Relaxed point defects in WZr3N6 (Iba2)

Each is one defect in a periodic cell, named by the atoms that it adds and removes. Nearby atoms may have rearranged, and its site needn't be the most stable one. Unless it was free, the lattice is the bulk crystal's, which may come from another functional.

One interstitial N atom (N49W8Zr24, charge +2, atomic moments summing to 0.7 μB), loosely relaxed in r2SCAN:
81
Lattice="-10.0283 0 0 0 -10.0339 0 0 0 10.0793" pbc="T T T"
Zr -7.464 -7.93 0.038
Zr -2.472 -7.012 0.022
Zr -2.453 -2.075 0.011
Zr -0.061 -4.998 0.377
Zr -5.088 -0.053 0.374
N -1.566 -3.677 1.047
N -6.582 -1.347 1.074
N -8.863 -9.135 1.226
N -3.264 -8.741 1.161
N -8.338 -6.294 1.193
N -3.878 -5.914 1.195
N -6.204 -4.221 1.244
N -1.154 -0.827 1.247
N -6.154 -8.633 1.5
N -1.184 -6.416 1.566
N -8.807 -3.681 1.719
N -3.788 -1.317 1.69
W -2.617 -9.932 2.412
W -7.64 -4.978 2.406
Zr -9.662 -7.521 2.527
Zr -4.671 -7.524 2.481
Zr -5.442 -2.501 2.498
Zr -0.469 -2.507 2.477
W -7.708 -10.026 2.6
W -2.617 -5.114 2.609
N -3.797 -3.758 3.25
N -8.826 -1.339 3.267
N -1.203 -8.73 3.45
N -6.158 -6.461 3.505
N -1.152 -4.301 3.728
N -6.239 -0.827 3.714
N -3.885 -9.168 3.771
N -3.287 -6.335 3.847
N -8.861 -5.91 3.82
N -8.329 -8.767 3.853
N -6.618 -3.716 3.893
N -1.524 -1.446 3.969
Zr -5.093 -5.015 4.619
Zr -0.074 -0.09 4.661
Zr -2.38 -3.11 4.93
Zr -7.493 -7.055 5.016
Zr -7.46 -2.112 5.021
Zr -2.488 -8.027 5.07
Zr -5.342 -9.822 5.289
Zr -0.034 -5.078 5.42
N -3.757 -1.322 5.459
N -1.554 -6.399 6.084
N -6.805 -8.663 6.238
N -8.304 -3.751 6.218
N -8.864 -0.924 6.247
N -1.191 -9.236 6.337
N -6.174 -5.844 6.286
N -3.864 -4.129 6.263
N -2.886 -1.338 6.269
N -6.124 -1.369 6.499
N -1.167 -3.693 6.623
N -3.848 -8.813 6.717
N -8.825 -6.335 6.795
Zr -0.467 -7.439 7.529
W -7.677 -4.987 7.493
Zr -9.654 -2.476 7.529
Zr -5.472 -7.477 7.561
W -2.66 -4.915 7.624
Zr -4.758 -2.551 7.578
W -7.663 -9.925 7.662
W -2.506 -9.822 7.766
N -3.804 -6.327 8.31
N -8.864 -8.693 8.389
N -6.187 -3.608 8.529
N -1.187 -1.303 8.477
N -6.235 -9.261 8.805
N -1.174 -5.843 8.823
N -8.847 -4.154 8.845
N -3.856 -0.887 8.778
N -3.318 -3.73 8.89
N -8.392 -1.264 8.912
N -1.665 -8.681 8.987
N -6.606 -6.349 8.963
Zr -5.088 -5.068 9.677
Zr -10.021 -0.037 9.718
Zr -7.48 -2.907 10.076

One interstitial Zr atom (N48W8Zr25, charge +4), loosely relaxed in r2SCAN:
81
Lattice="-10.0283 0 0 0 -10.0339 0 0 0 10.0793" pbc="T T T"
Zr -7.521 -7.954 0.043
Zr -2.527 -7.107 0.122
Zr -7.557 -2.975 0.077
Zr -2.493 -2.123 0.067
Zr -4.973 -10.019 0.503
Zr -0.063 -5.007 0.458
N -1.076 -0.987 1.146
N -8.9 -9.111 1.238
N -3.366 -8.764 1.186
N -8.299 -6.289 1.168
N -3.945 -5.982 1.178
N -6.141 -4.049 1.188
N -1.678 -3.766 1.161
N -6.756 -1.281 1.218
N -1.191 -6.415 1.638
N -8.825 -3.656 1.626
N -3.835 -1.375 1.599
N -6.238 -8.696 1.704
W -7.573 -5.084 2.447
Zr -0.421 -2.52 2.406
Zr -9.625 -7.595 2.529
Zr -4.601 -7.482 2.478
Zr -5.411 -2.552 2.528
W -7.445 -0.122 2.506
W -2.64 -9.993 2.621
W -2.457 -4.995 2.686
N -1.279 -8.781 3.243
N -6.186 -6.251 3.258
N -3.744 -3.688 3.316
N -8.819 -1.341 3.372
N -3.872 -9.243 3.83
N -8.787 -5.692 3.771
N -1.152 -4.271 3.814
N -1.768 -1.375 3.769
N -6.215 -0.765 3.834
N -3.331 -6.326 3.854
N -6.546 -3.651 3.935
N -8.568 -8.623 4.079
Zr -0.23 -0.188 4.46
Zr -4.977 -4.933 4.628
Zr -7.358 -6.929 4.831
Zr -7.535 -2.109 5.008
Zr -2.48 -7.916 5.119
Zr -2.473 -2.928 5.1
Zr -4.976 -10.002 5.506
Zr -9.991 -5.03 5.486
N -0.936 -8.952 6.125
N -6.64 -8.74 6.188
N -6.155 -5.883 6.228
N -8.333 -3.778 6.227
N -3.304 -1.269 6.248
Zr -8.797 -8.767 6.257
N -1.788 -6.231 6.283
N -3.872 -4.084 6.255
N -8.895 -0.888 6.261
N -8.947 -6.59 6.494
N -1.15 -3.577 6.592
N -3.778 -8.639 6.67
N -6.198 -1.374 6.745
Zr -5.471 -7.473 7.474
Zr -9.641 -2.565 7.502
Zr -4.539 -2.549 7.534
Zr -0.58 -7.286 7.701
W -2.655 -5.086 7.654
W -7.429 -4.892 7.676
W -2.571 -0.082 7.722
W -7.269 -0.282 7.88
N -8.769 -8.718 8.411
N -3.826 -6.339 8.371
N -6.246 -3.666 8.373
N -1.228 -1.302 8.369
N -6.131 -9.246 8.914
N -1.657 -8.703 8.908
N -6.669 -6.318 8.894
N -1.276 -5.709 8.914
N -8.843 -4.25 8.863
N -3.453 -3.697 8.94
N -3.836 -0.771 8.877
N -8.346 -1.341 8.969
Zr -0.054 -9.988 9.689
Zr -5.021 -5.025 9.744

One interstitial Zr atom (N48W8Zr25, charge +3, atomic moments summing to 0.8 μB), loosely relaxed in r2SCAN:
81
Lattice="-10.0283 0 0 0 -10.0339 0 0 0 10.0793" pbc="T T T"
Zr -7.526 -7.944 0.028
Zr -2.53 -7.103 0.121
Zr -7.563 -2.968 0.059
Zr -2.499 -2.122 0.068
Zr -4.99 -10.011 0.496
Zr -0.06 -5.008 0.457
N -3.368 -8.762 1.183
N -8.298 -6.285 1.172
N -3.948 -5.982 1.18
N -6.14 -4.047 1.187
N -1.674 -3.764 1.162
N -6.754 -1.278 1.214
N -1.083 -0.981 1.152
N -8.893 -9.117 1.259
N -1.191 -6.414 1.64
N -8.825 -3.652 1.624
N -3.835 -1.376 1.597
N -6.235 -8.692 1.701
W -7.572 -5.081 2.45
Zr -0.424 -2.516 2.408
Zr -9.618 -7.596 2.535
Zr -4.605 -7.488 2.481
Zr -5.411 -2.55 2.521
W -7.451 -0.124 2.502
W -2.636 -9.994 2.617
W -2.457 -4.999 2.693
N -1.28 -8.774 3.239
N -6.188 -6.252 3.261
N -3.744 -3.689 3.317
N -8.816 -1.337 3.35
N -3.868 -9.243 3.826
N -8.792 -5.688 3.771
N -1.151 -4.27 3.819
N -1.764 -1.373 3.773
N -6.212 -0.772 3.83
N -3.328 -6.326 3.856
N -6.549 -3.651 3.931
N -8.576 -8.623 4.095
Zr -0.213 -0.17 4.457
Zr -4.983 -4.932 4.629
Zr -7.368 -6.931 4.846
Zr -7.538 -2.113 5.008
Zr -2.469 -7.924 5.121
Zr -2.471 -2.926 5.106
Zr -4.984 -10 5.494
Zr -9.991 -5.041 5.494
N -0.917 -8.951 6.127
N -6.592 -8.701 6.133
N -6.157 -5.864 6.232
N -8.34 -3.791 6.225
N -3.304 -1.271 6.244
N -8.949 -0.941 6.22
Zr -8.738 -8.828 6.321
N -1.79 -6.238 6.281
N -3.873 -4.084 6.253
N -8.941 -6.604 6.491
N -1.164 -3.599 6.609
N -3.762 -8.645 6.67
N -6.196 -1.395 6.712
Zr -5.461 -7.475 7.473
Zr -9.65 -2.553 7.497
Zr -4.543 -2.536 7.528
Zr -0.576 -7.304 7.697
W -2.643 -5.078 7.653
W -7.429 -4.895 7.671
W -2.571 -0.077 7.725
W -7.249 -0.303 7.892
N -3.824 -6.335 8.369
N -6.249 -3.665 8.369
N -1.233 -1.305 8.374
N -8.807 -8.663 8.468
N -6.112 -9.204 8.909
N -1.679 -8.706 8.905
N -6.665 -6.312 8.894
N -1.271 -5.713 8.915
N -8.844 -4.252 8.864
N -3.453 -3.698 8.941
N -3.84 -0.774 8.874
N -8.389 -1.339 8.986
Zr -0.049 -9.989 9.694
Zr -5.02 -5.02 9.741

One interstitial W atom (N48W9Zr24, charge +6), loosely relaxed in r2SCAN:
81
Lattice="-10.0283 0 0 0 -10.0339 0 0 0 10.0793" pbc="T T T"
Zr -4.984 -10.014 0.333
Zr -0.145 -4.97 0.387
N -1.679 -3.719 1.142
N -6.688 -1.275 1.139
N -8.792 -9.121 1.249
N -3.269 -8.816 1.159
N -3.807 -5.87 1.219
N -8.157 -6.396 1.299
N -6.244 -4.17 1.282
N -1.187 -0.835 1.259
N -1.176 -6.425 1.443
N -6.041 -8.483 1.472
N -8.881 -3.622 1.689
N -3.84 -1.353 1.708
Zr -9.975 -7.565 2.505
W -7.219 -7.52 2.52
Zr -4.291 -7.514 2.52
Zr -5.458 -2.506 2.521
Zr -0.542 -2.503 2.518
W -7.675 -0.321 2.488
W -2.656 -0.113 2.481
W -2.655 -4.88 2.595
W -7.685 -4.699 2.596
N -3.84 -3.657 3.351
N -8.885 -1.387 3.37
N -1.197 -8.66 3.592
N -6.045 -6.538 3.551
N -8.155 -8.655 3.737
N -3.806 -9.193 3.833
N -8.776 -5.928 3.782
N -1.2 -4.208 3.781
N -6.253 -0.837 3.766
N -3.28 -6.235 3.9
N -6.683 -3.729 3.911
N -1.673 -1.314 3.908
Zr -4.99 -5.042 4.737
Zr -0.156 -0.059 4.687
Zr -2.479 -7.926 5.132
Zr -2.462 -2.933 5.12
Zr -7.498 -2.068 5.13
Zr -5.05 -9.996 5.437
Zr -7.571 -7.125 5.371
Zr -0.063 -5.038 5.434
N -6.593 -8.733 6.189
N -1.609 -6.32 6.181
N -3.326 -1.277 6.246
N -1.178 -9.233 6.32
N -6.183 -5.867 6.29
N -3.86 -4.119 6.261
N -8.292 -3.727 6.252
N -8.884 -0.887 6.253
N -1.151 -3.625 6.593
N -6.215 -1.369 6.645
N -3.787 -8.717 6.777
N -8.848 -6.306 6.828
W -2.591 -0.02 7.5
Zr -5.417 -7.535 7.556
Zr -0.457 -7.522 7.555
W -7.603 -4.901 7.563
Zr -9.689 -2.516 7.556
Zr -4.621 -2.514 7.558
W -7.609 -0.116 7.614
W -2.609 -5.032 7.662
N -8.842 -8.756 8.288
N -3.787 -6.343 8.352
N -6.225 -3.662 8.488
N -1.178 -1.38 8.505
N -6.2 -9.217 8.832
N -1.189 -5.79 8.812
N -6.594 -6.325 8.928
N -8.872 -4.156 8.887
N -3.345 -3.744 8.892
N -8.314 -1.297 8.894
N -3.854 -0.884 8.877
N -1.602 -8.727 8.956
Zr -0.074 -10.015 9.696
Zr -5.057 -5.052 9.711
Zr -7.576 -7.934 9.756
Zr -2.47 -7.13 10.009
Zr -7.499 -2.949 10.028
Zr -2.465 -2.094 10.024

One interstitial W atom (N48W9Zr24, charge +5, atomic moments summing to 0.8 μB), loosely relaxed in r2SCAN:
81
Lattice="-10.0283 0 0 0 -10.0339 0 0 0 10.0793" pbc="T T T"
Zr -4.998 -10.001 0.347
Zr -0.119 -4.977 0.394
N -1.669 -3.71 1.139
N -6.66 -1.261 1.14
N -3.271 -8.803 1.165
N -3.83 -5.868 1.21
N -8.797 -9.034 1.26
N -8.172 -6.34 1.25
N -6.234 -4.161 1.264
N -1.179 -0.831 1.256
N -6.063 -8.451 1.452
N -1.214 -6.39 1.476
N -8.881 -3.615 1.687
N -3.833 -1.348 1.711
Zr -9.987 -7.548 2.517
W -7.31 -7.526 2.517
Zr -4.334 -7.517 2.518
Zr -5.462 -2.507 2.525
Zr -0.542 -2.496 2.524
W -7.66 -0.313 2.529
W -2.654 -0.089 2.498
W -2.649 -4.9 2.58
W -7.663 -4.709 2.551
N -3.832 -3.664 3.343
N -8.883 -1.392 3.374
N -1.232 -8.684 3.566
N -6.071 -6.585 3.57
N -3.829 -9.198 3.839
N -8.178 -8.718 3.791
N -8.782 -6.006 3.767
N -1.192 -4.21 3.781
N -6.236 -0.853 3.785
N -3.284 -6.245 3.89
N -6.675 -3.756 3.918
N -1.671 -1.312 3.914
Zr -5.005 -5.054 4.714
Zr -0.123 -0.048 4.678
Zr -2.484 -7.933 5.121
Zr -2.462 -2.939 5.106
Zr -7.482 -2.096 5.132
Zr -5.047 -10.009 5.449
Zr -7.572 -7.138 5.364
Zr -0.053 -5.046 5.422
N -6.591 -8.746 6.198
N -1.603 -6.324 6.17
N -8.302 -3.735 6.248
N -1.17 -9.229 6.31
N -6.181 -5.871 6.29
N -3.861 -4.127 6.253
N -3.312 -1.284 6.251
N -8.874 -0.902 6.252
N -1.151 -3.636 6.594
N -6.209 -1.383 6.649
N -3.785 -8.721 6.778
N -8.847 -6.308 6.835
W -2.579 -0.032 7.509
Zr -5.41 -7.534 7.554
Zr -0.464 -7.523 7.553
W -7.603 -4.91 7.561
Zr -9.687 -2.516 7.556
Zr -4.612 -2.516 7.558
W -7.609 -0.102 7.618
W -2.599 -5.025 7.658
N -8.837 -8.752 8.279
N -3.782 -6.341 8.35
N -6.221 -3.652 8.484
N -1.177 -1.37 8.503
N -6.197 -9.216 8.829
N -1.182 -5.791 8.818
N -6.59 -6.313 8.92
N -8.864 -4.145 8.889
N -3.331 -3.738 8.888
N -8.322 -1.291 8.899
N -3.85 -0.874 8.88
N -1.593 -8.721 8.964
Zr -0.062 -10.008 9.71
Zr -5.052 -5.046 9.695
Zr -7.574 -7.919 9.763
Zr -2.468 -7.121 10.024
Zr -7.484 -2.922 10.025
Zr -2.463 -2.083 10.038

N in place of one Zr atom (N49W8Zr23, charge +1), loosely relaxed in r2SCAN:
80
Lattice="-10.0283 0 0 0 -10.0339 0 0 0 10.0793" pbc="T T T"
Zr -2.464 -7.151 0.013
Zr -7.558 -2.938 0.032
Zr -2.475 -2.045 0.035
Zr -5.068 -9.976 0.375
Zr -0.102 -5 0.408
N -1.662 -3.753 1.12
N -0.987 -0.933 1.132
N -8.558 -8.89 1.171
N -3.434 -8.741 1.17
N -7.57 -7.906 1.177
N -7.985 -6.652 1.241
N -3.822 -5.883 1.202
N -6.128 -4.074 1.227
N -6.713 -1.217 1.185
N -6.326 -8.305 1.409
N -1.078 -6.501 1.481
N -8.811 -3.815 1.634
N -3.831 -1.355 1.573
Zr -4.573 -7.405 2.441
Zr -5.416 -2.455 2.426
Zr -0.44 -2.539 2.433
Zr -9.657 -7.504 2.565
W -2.577 -9.934 2.674
W -7.407 -4.998 2.677
W -2.621 -4.898 2.654
W -7.618 -0.231 2.72
N -1.274 -8.69 3.312
N -3.802 -3.652 3.326
N -8.813 -1.462 3.342
N -6.205 -6.36 3.388
N -8.843 -5.847 3.75
N -3.87 -9.231 3.818
N -1.196 -4.223 3.781
N -1.674 -1.303 3.802
N -6.201 -0.785 3.813
N -8.443 -8.831 3.869
N -3.367 -6.277 3.856
N -6.63 -3.748 3.871
Zr -5.024 -5.041 4.724
Zr -0.054 -0.031 4.688
Zr -7.526 -7.141 5.127
Zr -2.456 -2.914 5.121
Zr -2.545 -7.9 5.158
Zr -7.518 -2.156 5.182
Zr -5.048 -10.015 5.525
Zr -10.008 -4.998 5.468
N -1.155 -9.099 6.201
N -6.685 -8.773 6.171
N -1.699 -6.272 6.198
N -6.143 -5.959 6.239
N -3.891 -4.057 6.227
N -8.381 -3.751 6.197
N -3.269 -1.248 6.244
N -8.955 -1 6.183
N -1.183 -3.61 6.621
N -6.159 -1.444 6.593
N -3.85 -8.63 6.677
N -8.825 -6.383 6.659
Zr -0.423 -7.527 7.497
Zr -9.609 -2.537 7.487
Zr -4.607 -2.527 7.525
Zr -5.502 -7.586 7.574
W -2.513 -0.086 7.636
W -7.553 -9.981 7.704
W -2.578 -5.088 7.681
W -7.5 -5.081 7.755
N -8.881 -8.801 8.154
N -3.816 -6.35 8.364
N -6.247 -3.664 8.431
N -1.201 -1.278 8.372
N -6.182 -9.326 8.762
N -1.215 -5.781 8.816
N -1.596 -8.707 8.91
N -6.641 -6.26 8.892
N -8.855 -4.245 8.873
N -3.363 -3.712 8.907
N -8.383 -1.314 8.915
N -3.826 -0.762 8.87
Zr -9.977 -9.991 9.622
Zr -5.035 -5.002 9.683

N in place of one Zr atom (N49W8Zr23, charge +3), loosely relaxed in r2SCAN:
80
Lattice="-10.0283 0 0 0 -10.0339 0 0 0 10.0793" pbc="T T T"
Zr -2.467 -7.14 0.016
Zr -7.555 -2.948 0.049
Zr -2.496 -2.048 0.053
Zr -5.059 -9.979 0.402
Zr -0.108 -4.994 0.403
N -1.669 -3.742 1.122
N -0.984 -0.923 1.125
N -8.574 -8.892 1.155
N -3.415 -8.741 1.18
N -7.579 -7.915 1.165
N -7.986 -6.661 1.229
N -3.829 -5.887 1.197
N -6.126 -4.078 1.23
N -6.717 -1.226 1.195
N -6.335 -8.326 1.397
N -1.1 -6.473 1.506
N -8.813 -3.822 1.639
N -3.83 -1.351 1.581
Zr -4.58 -7.399 2.444
Zr -5.411 -2.467 2.439
Zr -0.429 -2.546 2.438
Zr -9.67 -7.505 2.56
W -2.602 -4.911 2.65
W -2.588 -9.914 2.673
W -7.411 -5.005 2.678
W -7.612 -0.235 2.721
N -1.275 -8.686 3.338
N -3.793 -3.661 3.332
N -6.211 -6.366 3.389
N -8.81 -1.463 3.362
N -8.849 -5.852 3.748
N -3.878 -9.225 3.818
N -1.189 -4.221 3.775
N -1.662 -1.297 3.793
N -6.197 -0.784 3.82
N -8.446 -8.83 3.86
N -3.369 -6.279 3.854
N -6.634 -3.752 3.871
Zr -5.016 -5.043 4.721
Zr -0.057 -0.029 4.681
Zr -7.52 -7.157 5.108
Zr -2.462 -2.904 5.102
Zr -2.553 -7.891 5.154
Zr -7.517 -2.166 5.172
Zr -5.038 -10.011 5.524
Zr -10.015 -5.003 5.455
N -1.162 -9.108 6.226
N -6.66 -8.766 6.158
N -1.697 -6.27 6.201
N -6.159 -5.942 6.245
N -3.885 -4.061 6.235
N -8.392 -3.757 6.189
N -3.274 -1.247 6.249
N -8.948 -1.003 6.205
N -1.188 -3.611 6.609
N -6.174 -1.431 6.616
N -3.847 -8.614 6.671
N -8.827 -6.388 6.662
Zr -0.437 -7.498 7.5
Zr -9.625 -2.569 7.499
Zr -4.59 -2.521 7.524
Zr -5.493 -7.56 7.555
W -2.48 -0.074 7.626
W -2.584 -5.081 7.669
W -7.551 -0.021 7.678
W -7.482 -5.077 7.755
N -8.86 -8.828 8.081
N -3.811 -6.341 8.361
N -6.252 -3.661 8.418
N -1.205 -1.285 8.373
N -6.176 -9.331 8.76
N -1.221 -5.78 8.816
N -1.576 -8.709 8.924
N -6.636 -6.255 8.899
N -8.857 -4.235 8.871
N -3.369 -3.699 8.913
N -8.37 -1.312 8.919
N -3.84 -0.719 8.862
Zr -9.986 -10.005 9.645
Zr -5.022 -4.995 9.697

N in place of one Zr atom (N49W8Zr23, charge -1), loosely relaxed in r2SCAN:
80
Lattice="-10.0283 0 0 0 -10.0339 0 0 0 10.0793" pbc="T T T"
Zr -7.497 -2.904 0.037
Zr -7.505 -7.917 0.051
Zr -2.449 -7.209 0.082
Zr -2.541 -2.161 0.078
Zr -10.026 -4.975 0.503
Zr -5.025 -0.002 0.483
N -8.932 -9.099 1.166
N -3.365 -8.753 1.187
N -8.343 -6.279 1.187
N -6.111 -4.058 1.225
N -1.635 -3.733 1.244
N -6.719 -1.254 1.191
N -1.135 -0.902 1.185
N -3.847 -5.905 1.275
N -6.2 -8.619 1.599
N -1.205 -6.407 1.631
N -3.848 -1.417 1.569
N -8.816 -3.641 1.694
Zr -4.634 -7.585 2.542
Zr -9.565 -7.528 2.475
W -2.659 -5.13 2.497
Zr -5.427 -2.537 2.462
Zr -0.422 -2.462 2.482
W -2.429 -9.95 2.626
W -7.531 -0.082 2.635
W -7.611 -5.074 2.685
N -1.223 -8.69 3.276
N -3.752 -3.703 3.326
N -8.787 -1.316 3.321
N -6.209 -6.339 3.384
N -3.838 -9.225 3.825
N -8.824 -5.852 3.793
N -1.653 -1.243 3.849
N -6.19 -0.747 3.815
N -8.391 -8.717 3.874
N -3.292 -6.322 3.867
N -1.105 -4.144 3.91
N -6.621 -3.709 3.915
Zr -9.992 -10.004 4.667
Zr -5.051 -5.017 4.666
Zr -2.598 -2.836 5.003
Zr -2.524 -7.954 5.142
Zr -7.577 -7.056 5.13
N -0.732 -4.521 5.132
Zr -7.449 -2.085 5.116
Zr -5.021 -10.005 5.519
N -0.865 -3.577 6.061
N -1.002 -8.961 6.151
N -6.717 -8.742 6.222
N -6.098 -5.955 6.238
N -3.303 -1.245 6.216
N -8.891 -0.936 6.2
N -3.809 -4.083 6.26
N -2.026 -6.38 6.412
N -8.031 -3.646 6.391
N -3.818 -8.681 6.719
N -6.161 -1.368 6.652
N -8.736 -6.366 6.829
Zr -5.478 -7.51 7.535
Zr -0.43 -7.426 7.477
Zr -4.619 -2.597 7.546
Zr -9.551 -2.52 7.466
W -7.689 -4.999 7.607
W -7.532 -9.954 7.675
W -2.568 -0.116 7.708
W -2.662 -5.273 7.768
N -1.238 -1.401 8.325
N -8.799 -8.7 8.352
N -6.218 -3.616 8.542
N -3.837 -6.462 8.57
N -6.204 -9.286 8.866
N -1.611 -8.745 8.878
N -1.212 -5.781 8.897
N -8.906 -4.195 8.881
N -8.403 -1.303 8.874
N -3.84 -0.783 8.873
N -6.604 -6.354 8.961
N -3.424 -3.73 8.961
Zr -5.132 -4.973 9.711
Zr -10.022 -0.002 9.653

N in place of one Zr atom (N49W8Zr23, charge -3), loosely relaxed in r2SCAN:
80
Lattice="-10.0283 0 0 0 -10.0339 0 0 0 10.0793" pbc="T T T"
Zr -7.518 -7.876 0.032
Zr -7.536 -2.888 0.047
Zr -2.571 -2.096 0.015
Zr -4.977 -10.002 0.435
Zr -10.004 -5.009 0.412
N -8.477 -6.306 1.058
N -1.121 -0.932 1.148
N -8.895 -9.136 1.157
N -3.324 -8.759 1.171
N -3.915 -5.933 1.224
N -6.141 -4.024 1.222
N -1.727 -3.725 1.191
N -6.713 -1.223 1.156
N -6.203 -8.604 1.587
N -8.846 -3.628 1.636
N -3.852 -1.383 1.562
N -1.239 -6.334 1.725
Zr -9.598 -7.505 2.434
Zr -4.576 -7.451 2.443
Zr -5.393 -2.504 2.48
Zr -0.462 -2.475 2.467
W -7.534 -0.089 2.514
W -2.491 -9.92 2.633
W -2.32 -4.954 2.619
W -7.557 -4.919 2.676
N -1.249 -8.671 3.313
N -6.186 -6.267 3.268
N -8.821 -1.304 3.286
N -3.82 -3.619 3.443
N -8.776 -5.867 3.703
N -3.843 -9.284 3.803
N -8.441 -8.737 3.808
N -1.179 -4.151 3.797
N -6.209 -0.759 3.796
N -3.416 -6.312 3.914
N -6.726 -3.666 3.87
N -1.647 -1.281 3.853
Zr -0.003 -10.011 4.626
Zr -4.951 -4.981 4.62
Zr -7.395 -7.191 4.775
Zr -2.594 -7.915 5.108
Zr -2.482 -2.946 5.091
Zr -7.515 -2.016 5.079
Zr -5.003 -0.02 5.509
N -1.241 -9.191 6.217
N -6.774 -8.75 6.192
N -8.998 -6.899 6.188
N -6.277 -5.887 6.224
N -3.886 -4.12 6.249
N -3.353 -1.299 6.18
N -8.988 -0.96 6.163
N -8.111 -3.641 6.309
N -1.981 -6.383 6.384
N -3.91 -8.646 6.628
N -6.217 -1.353 6.66
N -1.271 -3.65 6.823
N -8.927 -6.205 7.203
Zr -5.464 -7.406 7.54
Zr -9.571 -2.538 7.499
Zr -4.571 -2.486 7.538
W -7.507 -9.87 7.64
Zr -0.583 -7.483 7.56
W -2.385 -4.953 7.55
W -7.368 -4.746 7.589
W -2.432 -0.043 7.609
N -1.231 -1.337 8.329
N -8.84 -8.688 8.354
N -3.88 -6.446 8.545
N -6.188 -3.562 8.502
N -6.212 -9.228 8.835
N -3.854 -0.78 8.841
N -1.69 -8.761 8.904
N -6.625 -6.285 8.944
N -1.236 -5.807 8.919
N -8.828 -4.139 8.874
N -3.433 -3.681 8.946
N -8.42 -1.285 8.885
Zr -4.983 -5.023 9.721
Zr -10.016 -0.029 9.664
Zr -2.601 -7.085 10.07

N in place of one Zr atom (N49W8Zr23, charge -5), loosely relaxed in r2SCAN:
80
Lattice="-10.0283 0 0 0 -10.0339 0 0 0 10.0793" pbc="T T T"
Zr -2.595 -7.04 0.025
Zr -7.487 -2.9 0.003
Zr -0.003 -5.016 0.442
Zr -4.994 -0.02 0.451
N -8.52 -6.356 1.011
N -6.61 -1.262 1.12
N -8.86 -9.212 1.206
N -3.275 -8.743 1.201
N -3.954 -5.95 1.222
N -6.139 -4.062 1.239
N -1.718 -3.695 1.21
N -1.099 -0.896 1.168
N -6.196 -8.63 1.594
N -8.826 -3.632 1.622
N -3.788 -1.353 1.64
N -1.236 -6.322 1.723
W -7.58 -9.945 2.5
Zr -9.599 -7.432 2.473
Zr -4.594 -7.436 2.474
Zr -5.408 -2.452 2.495
Zr -0.407 -2.431 2.491
W -2.499 -9.906 2.594
W -7.497 -4.883 2.672
W -2.348 -4.866 2.657
N -6.196 -6.282 3.291
N -8.795 -1.274 3.302
N -1.209 -8.664 3.351
N -3.778 -3.632 3.424
N -8.79 -5.813 3.64
N -3.815 -9.252 3.823
N -8.28 -8.694 3.781
N -1.149 -4.131 3.802
N -6.154 -0.826 3.822
N -3.384 -6.316 3.918
N -6.704 -3.668 3.888
N -1.59 -1.27 3.899
Zr -9.992 -9.997 4.617
Zr -4.941 -5.029 4.631
Zr -7.519 -7.011 5.006
Zr -2.549 -7.922 5.093
Zr -2.463 -2.915 5.131
Zr -7.534 -2.012 5.075
Zr -5.011 -0.036 5.491
N -9.364 -7.188 5.959
N -1.262 -9.249 6.239
N -6.768 -8.71 6.214
N -6.084 -5.926 6.194
N -3.418 -1.308 6.181
N -8.975 -0.907 6.177
N -3.869 -4.114 6.265
N -8.089 -3.562 6.334
N -2.058 -6.398 6.425
N -3.868 -8.694 6.682
N -8.82 -6.23 6.735
N -6.257 -1.281 6.744
N -1.271 -3.645 6.799
Zr -5.416 -7.397 7.542
W -2.401 -4.952 7.534
Zr -9.584 -2.517 7.475
W -2.485 -9.999 7.578
W -7.42 -9.902 7.604
Zr -0.544 -7.494 7.603
W -7.686 -4.964 7.567
Zr -4.636 -2.544 7.6
N -8.851 -8.653 8.431
N -1.252 -1.327 8.361
N -3.855 -6.417 8.547
N -6.247 -3.638 8.48
N -6.188 -9.233 8.838
N -8.899 -4.173 8.848
N -1.754 -8.742 8.893
N -6.623 -6.328 8.941
N -1.182 -5.817 8.904
N -8.426 -1.291 8.891
N -3.902 -0.841 8.868
N -3.426 -3.685 8.965
Zr -10.011 -0.064 9.611
Zr -5.041 -5.021 9.691
Zr -7.537 -7.882 10.058
Zr -2.55 -2.075 10.068
